Relaxed point defects in BeS (F-43m)

Each is one defect in a periodic cell, named by the atoms that it adds and removes. Nearby atoms may have rearranged, and its site needn't be the most stable one. Unless it was free, the lattice is the bulk crystal's, which may come from another functional.

Te in place of one S atom (Be27S26Te, charge +2, atomic moments summing to 1.4 μB), relaxed in r2SCAN:
54
Lattice="-7.3036 0 7.3036 0 7.3036 7.3036 -7.3036 7.3036 0" pbc="T T T"
Be -4.869 2.432 2.437
Be -2.432 4.871 2.46
Be -0.204 2.656 2.575
Be -4.66 7.085 2.575
S -3.653 3.649 3.656
S -6.088 6.063 3.665
S -8.537 8.517 3.662
Be -2.427 2.467 4.87
Be -9.735 4.871 4.872
Be -4.842 4.872 4.872
Be -0.022 4.869 4.872
Be -7.29 7.313 4.892
Be -2.437 7.274 4.87
Be -4.877 9.732 4.892
S -6.104 3.674 6.072
S -8.515 6.091 6.07
S -3.65 6.089 6.09
S -10.935 8.5 6.076
S -6.083 8.523 6.084
S -8.517 10.956 6.09
Be -4.65 2.66 7.082
Be -0.213 7.081 7.082
Be -7.308 4.911 7.318
Be -2.432 4.871 7.268
Be -9.696 7.296 7.319
Be -4.875 7.315 7.314
Be -7.292 9.73 7.314
Be -2.471 9.748 7.319
Be -4.859 12.134 7.317
S -8.567 3.703 8.501
S -10.904 6.038 8.501
S -6.087 6.097 8.517
S -8.51 8.519 8.516
S -3.657 8.526 8.516
S -6.08 10.948 8.516
Te -13.387 8.522 8.575
S -10.934 10.976 8.551
S -8.537 13.372 8.551
Be -4.884 4.914 9.744
Be -7.298 7.31 9.74
Be -2.472 7.323 9.743
Be -9.695 9.721 9.743
Be -7.283 12.131 9.744
S -6.083 8.523 10.948
S -8.514 6.092 10.959
S -10.934 8.528 10.965
S -13.383 10.981 10.969
S -8.516 10.954 10.956
S -10.954 13.394 10.956
Be -4.875 7.313 12.144
Be -7.292 9.731 12.144
S -8.535 8.544 13.379
S -10.956 10.953 13.373
S -13.367 13.371 13.376

Te in place of one S atom (Be27S26Te, charge +3, atomic moments summing to 0.7 μB), relaxed in r2SCAN:
54
Lattice="-7.3036 0 7.3036 0 7.3036 7.3036 -7.3036 7.3036 0" pbc="T T T"
Be -2.432 4.871 2.453
Be -0.205 2.66 2.566
Be -4.659 7.081 2.566
S -3.652 3.649 3.664
S -6.091 6.065 3.673
S -8.536 8.513 3.668
Be -2.419 2.475 4.861
Be -9.735 4.871 4.864
Be -4.836 4.878 4.864
Be -0.027 4.864 4.863
Be -7.289 7.313 4.892
Be -2.444 7.266 4.861
Be -4.878 9.731 4.891
S -6.106 3.673 6.078
S -8.516 6.09 6.075
S -3.65 6.089 6.103
S -10.936 8.498 6.081
S -6.083 8.523 6.094
S -8.517 10.956 6.103
Be -4.637 2.673 7.049
Be -0.226 7.068 7.049
Be -7.308 4.915 7.315
Be -2.432 4.87 7.253
Be -9.692 7.296 7.317
Be -4.878 7.318 7.315
Be -7.289 9.727 7.316
Be -2.475 9.748 7.317
Be -4.859 12.13 7.315
S -8.569 3.704 8.504
S -10.902 6.037 8.504
S -6.09 6.099 8.522
S -8.509 8.517 8.522
S -3.658 8.528 8.522
S -6.077 10.946 8.522
Te -13.387 8.523 8.591
S -10.947 10.963 8.566
S -8.524 13.385 8.566
Be -4.891 4.919 9.741
Be -7.297 7.311 9.736
Be -2.477 7.33 9.74
Be -9.691 9.714 9.74
Be -4.87 9.734 9.736
Be -7.276 12.126 9.741
S -8.515 6.092 10.968
S -10.935 8.532 10.972
S -6.084 8.523 10.953
S -13.38 10.98 10.976
S -8.517 10.956 10.957
S -10.953 13.392 10.957
Be -4.874 7.313 12.134
Be -7.293 9.732 12.134
S -8.535 8.547 13.385
S -10.955 10.954 13.378
S -13.364 13.372 13.381

Te in place of one S atom (Be64S63Te), relaxed in r2SCAN:
128
Lattice="-9.7381 0 9.7381 0 9.7381 9.7381 -9.7381 9.7381 0" pbc="T T T"
Be -4.869 4.868 0.001
Be -4.87 2.436 2.437
Be -7.3 4.867 2.437
Be -2.452 4.886 2.435
Be -4.85 7.284 2.435
Be -0.123 2.558 2.558
Be -7.18 9.615 2.557
S -3.654 3.657 3.656
S -6.082 6.085 3.656
S -8.519 8.486 3.689
S -10.993 10.958 3.69
Be -4.869 -0.001 4.869
Be -7.3 2.436 4.868
Be -2.451 2.433 4.886
Be -9.737 4.868 4.869
Be -4.869 4.868 4.869
Be 0 4.886 4.887
Be -7.303 7.285 4.886
Be -2.434 7.303 4.869
Be -9.737 9.737 4.88
Be -4.851 9.736 4.887
Be -7.303 12.171 4.88
S -6.082 3.657 6.084
S -8.521 6.088 6.086
S -3.652 6.088 6.087
S -10.958 8.52 6.091
S -6.082 8.518 6.089
S -13.389 10.956 6.086
S -8.521 10.957 6.091
S -10.959 13.395 6.089
Be -4.85 2.433 7.285
Be -12.173 4.869 7.303
Be -7.303 4.886 7.286
Be -2.434 4.868 7.304
Be -14.606 7.302 7.303
Be -9.737 7.302 7.304
Be -4.869 7.303 7.304
Be 0 7.284 7.285
Be -12.172 9.737 7.304
Be -7.3 9.734 7.305
Be -2.452 9.736 7.286
Be -9.74 12.174 7.304
Be -4.868 12.17 7.303
Be -7.304 14.606 7.304
S -8.519 3.69 8.484
S -10.957 6.091 8.519
S -6.082 6.09 8.517
S -13.386 8.52 8.519
S -8.521 8.522 8.521
S -3.654 8.518 8.517
S -15.786 10.959 8.483
S -10.955 10.957 8.521
S -6.086 10.957 8.521
S -13.388 13.395 8.517
S -8.521 13.391 8.521
S -10.959 15.824 8.517
Be -7.181 2.555 9.617
Be -0.124 9.612 9.612
Be -9.737 4.879 9.739
Be -4.85 4.886 9.738
Be -12.172 7.302 9.738
Be -7.3 7.303 9.735
Be -2.452 7.285 9.738
Be -14.596 9.738 9.738
Be -9.738 9.737 9.738
Be -4.87 9.734 9.735
Be -12.171 12.174 9.735
Be -7.303 12.172 9.738
Be -2.445 12.171 9.739
Be -9.74 14.605 9.735
Be -7.304 17.03 9.739
S -10.993 3.691 10.956
S -13.389 6.087 10.955
S -8.52 6.093 10.956
S -15.785 8.484 10.957
S -10.955 8.522 10.955
S -6.086 8.522 10.955
Te -18.266 10.955 10.956
S -13.385 10.957 10.955
S -8.521 10.957 10.955
S -3.657 10.957 10.956
S -15.787 13.429 10.954
S -10.955 13.391 10.955
S -6.086 13.391 10.955
S -13.39 15.826 10.956
S -8.521 15.821 10.955
S -10.993 18.223 10.954
Be -7.303 4.878 12.172
Be -9.74 7.304 12.175
Be -4.869 7.302 12.172
Be -12.171 9.734 12.175
Be -7.303 9.737 12.172
Be -2.445 9.737 12.172
Be -14.596 12.171 12.172
Be -9.738 12.171 12.172
Be -12.172 14.606 12.172
Be -9.737 17.03 12.172
S -10.959 6.091 13.394
S -13.387 8.518 13.394
S -8.521 8.523 13.39
S -15.787 10.956 13.428
S -10.955 10.957 13.39
S -6.086 10.957 13.39
S -18.259 13.43 13.429
S -13.386 13.393 13.392
S -8.521 13.391 13.39
S -15.822 15.83 13.392
S -10.957 15.822 13.392
S -13.394 18.258 13.392
Be -7.304 7.303 14.607
Be -9.74 9.734 14.606
Be -12.172 12.17 14.607
Be -14.606 14.607 14.608
Be -12.173 17.039 14.608
S -10.959 8.518 15.822
S -13.389 10.957 15.825
S -8.52 10.957 15.819
S -15.822 13.394 15.829
S -10.957 13.393 15.821
S -18.258 15.826 15.824
S -13.39 15.826 15.825
S -15.822 18.258 15.821
Be -7.304 9.738 17.031
Be -9.736 12.171 17.031
S -10.993 10.956 18.222
S -18.26 18.222 18.22
S -13.394 13.393 18.257
S -15.822 15.822 18.257

Te in place of one S atom (Be64S63Te, charge +1, atomic moments summing to 0.7 μB), relaxed in r2SCAN:
128
Lattice="-9.7381 0 9.7381 0 9.7381 9.7381 -9.7381 9.7381 0" pbc="T T T"
Be -2.461 4.897 2.444
Be -4.846 7.273 2.448
Be -0.127 2.64 2.568
Be -7.141 9.598 2.578
S -3.657 3.651 3.655
S -6.084 6.073 3.66
S -8.517 8.484 3.688
S -10.964 10.953 3.664
Be -2.45 2.457 4.886
Be -4.869 4.865 4.873
Be -0.009 4.898 4.898
Be -12.169 7.306 4.868
Be -7.29 7.278 4.893
Be -2.439 7.299 4.874
Be -9.723 9.738 4.889
Be -4.843 9.725 4.898
Be -7.3 12.168 4.891
S -6.093 3.646 6.088
S -8.528 6.085 6.09
S -3.658 6.078 6.091
S -10.952 8.526 6.088
S -6.085 8.514 6.098
S -13.391 10.947 6.089
S -8.517 10.957 6.095
S -10.958 13.389 6.094
Be -4.852 2.453 7.284
Be -12.174 4.872 7.303
Be -7.295 4.895 7.28
Be -2.439 4.867 7.304
Be -14.606 7.302 7.304
Be -9.736 7.31 7.309
Be -4.868 7.3 7.304
Be -0.011 7.275 7.279
Be -12.165 9.736 7.312
Be -7.299 9.734 7.313
Be -2.459 9.727 7.279
Be -9.738 12.171 7.314
Be -4.871 12.172 7.308
Be -7.303 14.602 7.308
S -8.538 3.682 8.497
S -10.958 6.096 8.519
S -6.091 6.087 8.524
S -13.388 8.524 8.522
S -8.521 8.524 8.525
S -3.66 8.515 8.52
S -15.821 10.938 8.518
S -10.955 10.956 8.526
S -6.086 10.957 8.524
S -13.394 13.384 8.527
S -8.521 13.389 8.523
S -10.963 15.812 8.519
Be -7.13 2.648 9.558
Be -0.135 9.599 9.564
Be -9.747 4.902 9.747
Be -4.846 4.896 9.726
Be -12.171 7.306 9.743
Be -7.304 7.312 9.741
Be -2.454 7.28 9.722
Be -9.738 9.737 9.745
Be -4.874 9.735 9.736
Be -12.168 12.166 9.744
Be -7.304 12.17 9.742
Be -2.453 12.171 9.735
Be -9.741 14.597 9.738
Be -4.871 14.603 9.74
Be -7.302 17.018 9.741
Be -14.585 9.723 9.76
S -10.996 3.699 10.952
S -13.389 6.087 10.953
S -8.525 6.098 10.958
S -15.783 8.474 10.962
S -10.957 8.522 10.959
S -6.088 8.524 10.956
Te -18.279 10.923 10.975
S -13.386 10.951 10.961
S -8.522 10.956 10.957
S -3.655 10.958 10.953
S -15.804 13.416 10.972
S -10.958 13.387 10.957
S -6.085 13.389 10.957
S -13.393 15.823 10.961
S -8.519 15.816 10.956
S -10.984 18.226 10.955
Be -7.312 4.902 12.181
Be -9.745 7.311 12.179
Be -4.871 7.31 12.171
Be -12.169 9.729 12.182
Be -7.307 9.737 12.172
Be -2.449 9.739 12.158
Be -14.586 12.157 12.184
Be -9.739 12.167 12.173
Be -4.874 12.171 12.173
Be -12.17 14.601 12.173
Be -7.301 14.597 12.176
Be -9.732 17.021 12.17
S -10.961 6.092 13.395
S -13.386 8.513 13.397
S -8.523 8.522 13.389
S -15.781 10.951 13.438
S -10.959 10.953 13.39
S -6.088 10.955 13.388
S -18.255 13.439 13.435
S -13.39 13.391 13.391
S -8.523 13.387 13.39
S -15.822 15.833 13.392
S -10.956 15.823 13.391
S -13.388 18.264 13.387
Be -7.306 7.307 14.605
Be -9.747 9.729 14.6
Be -4.874 9.737 14.599
Be -12.172 12.169 14.605
Be -7.308 12.167 14.598
Be -14.605 14.609 14.609
Be -9.738 14.601 14.603
S -10.962 8.514 15.818
S -13.391 10.96 15.826
S -8.527 10.952 15.816
S -15.822 13.393 15.826
S -10.958 13.393 15.822
S -18.253 15.825 15.825
S -13.387 15.83 15.822
S -15.822 18.261 15.822
Be -7.322 9.727 17.016
Be -9.748 12.16 17.016
S -10.999 10.956 18.216
S -18.26 18.21 18.215
S -13.391 13.395 18.257
S -15.82 15.822 18.257
